Relaxed structures: I-42d SiO2(100) on R-3m BaTiF6(01-12)

1 cell of SiO2(100) on 1 of BaTiF6(01-12), with [010] along [01-1-1]; the film is strained by +0.7% and −0.3% in the plane and −0.5% along its normal. The learned potential PET-MAD placed the film on the substrate, for up to three pairs of terminations. DFT then relaxed up to 6 Å on each side of the interface, with the rest of the substrate held and the rest of the film rigid, and the same atoms of each slab alone.

The interface (6 Ba, 36 F, 32 O, 16 Si and 6 Ti atoms), relaxed in r2SCAN+rVV10:
96
Lattice="4.8692 0 0 0 7.3458 0 0 0 51.84" pbc="T T F"
F 3.099 0.005 6.635
F 0.161 1.454 7.73
F 0.159 5.893 7.73
Ti 3.955 0.001 8.195
Ba 1.547 3.671 8.544
F 2.718 1.282 8.941
F 2.719 6.064 8.942
F 3.916 3.671 9.749
F 4.707 0.004 9.968
F 0.954 2.392 10.896
F 0.951 4.954 10.894
Ba 2.198 0 11.377
Ti 4.612 3.672 11.524
F 3.407 2.387 12.094
F 3.404 4.955 12.092
F 4.543 0 12.904
F 0.493 3.673 13.217
F 1.625 1.294 14.005
F 1.625 6.052 14.005
Ti 0.419 0 14.623
Ba 2.854 3.673 14.623
F 4.082 1.294 15.242
F 4.082 6.052 15.242
F 0.346 3.673 16.03
F 1.165 0 16.342
F 2.297 2.379 17.131
F 2.297 4.967 17.131
Ba 3.526 0 17.749
Ti 1.091 3.673 17.749
F 4.754 2.379 18.367
F 4.754 4.967 18.367
F 1.017 0 19.155
F 1.837 3.673 19.468
F 2.892 1.334 20.244
F 3.01 6.103 20.287
Ba 4.215 3.667 20.837
Ti 1.742 0.007 20.893
F 0.426 1.204 21.462
F 0.671 5.953 21.503
F 1.763 3.4 22.264
F 2.476 0.155 22.595
F 3.605 4.998 23.287
F 3.849 2.504 23.536
Ti 2.432 3.675 23.924
Ba 4.74 0.039 24.14
F 1.256 4.969 24.34
F 1.521 2.434 24.852
O 2.386 7.219 25.629
F 3.634 4.018 25.784
O 0.276 5.961 26.6
Si 1.759 6.644 26.943
Si 4.077 4.884 27.1
O 2.708 5.493 27.658
O 1.339 0.32 28.14
O 4.766 3.872 28.128
O 3.204 1.964 28.895
Si 1.913 1.142 29.389
Si 4.352 2.959 29.404
O 0.774 2.156 29.932
O 2.378 0.183 30.602
O 3.775 3.877 30.598
O 0.633 5.709 31.299
Si 4.288 4.789 31.826
Si 1.853 6.623 31.826
O 3.069 5.704 32.355
O 1.322 0.196 33.041
O 4.819 3.87 33.042
O 3.07 2.034 33.726
Si 1.853 1.116 34.256
Si 4.288 2.95 34.255
O 0.634 2.031 34.784
O 2.385 0.197 35.471
O 3.757 3.869 35.471
O 0.635 5.707 36.156
Si 4.288 4.789 36.686
Si 1.853 6.623 36.685
O 3.069 5.704 37.214
O 1.322 0.196 37.9
O 4.819 3.87 37.901
O 3.07 2.034 38.585
Si 1.853 1.116 39.115
Si 4.288 2.95 39.115
O 0.634 2.031 39.644
O 2.376 0.209 40.349
O 3.763 3.868 40.337
O 0.758 5.577 41.035
Si 1.926 6.558 41.529
Si 4.355 4.731 41.571
O 3.201 5.753 42.072
O 1.28 0.124 42.748
O 4.829 3.75 42.758
O 2.991 2.035 43.362
Si 1.553 1.465 43.534
Si 4.095 3.123 44.117
O 0.436 1.984 44.49
O 3.477 3.996 45.187

The strained slab of I-42d SiO2(100) alone (32 O and 16 Si atoms), relaxed in r2SCAN+rVV10:
48
Lattice="4.8692 0 0 0 7.3458 0 0 0 33.6" pbc="T T F"
O 2.664 0.357 7.161
O 0.722 5.734 7.763
Si 1.988 6.793 8.165
Si 4.491 5.108 8.664
O 3.03 5.602 8.856
O 4.845 3.821 9.51
O 1.313 0.061 9.562
O 2.989 2.054 10.203
Si 1.813 1.063 10.708
Si 4.242 2.897 10.733
O 0.565 1.951 11.243
O 3.769 3.878 11.924
O 2.391 0.209 11.959
O 0.632 5.706 12.621
Si 4.285 4.788 13.156
Si 1.85 6.622 13.155
O 3.066 5.703 13.684
O 1.32 0.195 14.37
O 4.817 3.869 14.371
O 3.067 2.033 15.056
Si 1.851 1.115 15.586
Si 4.285 2.949 15.585
O 0.631 2.03 16.114
O 2.382 0.196 16.801
O 3.754 3.868 16.8
O 0.632 5.706 17.485
Si 4.285 4.788 18.015
Si 1.85 6.622 18.015
O 3.066 5.703 18.544
O 1.32 0.195 19.23
O 4.817 3.869 19.23
O 3.067 2.033 19.915
Si 1.851 1.115 20.445
Si 4.285 2.949 20.444
O 0.631 2.03 20.973
O 2.373 0.208 21.678
O 3.76 3.867 21.666
O 0.755 5.576 22.365
Si 4.352 4.73 22.9
Si 1.923 6.557 22.859
O 3.199 5.752 23.402
O 1.278 0.124 24.077
O 4.827 3.749 24.087
O 2.988 2.034 24.692
Si 1.551 1.465 24.863
Si 4.092 3.123 25.446
O 0.434 1.983 25.82
O 3.474 3.995 26.516
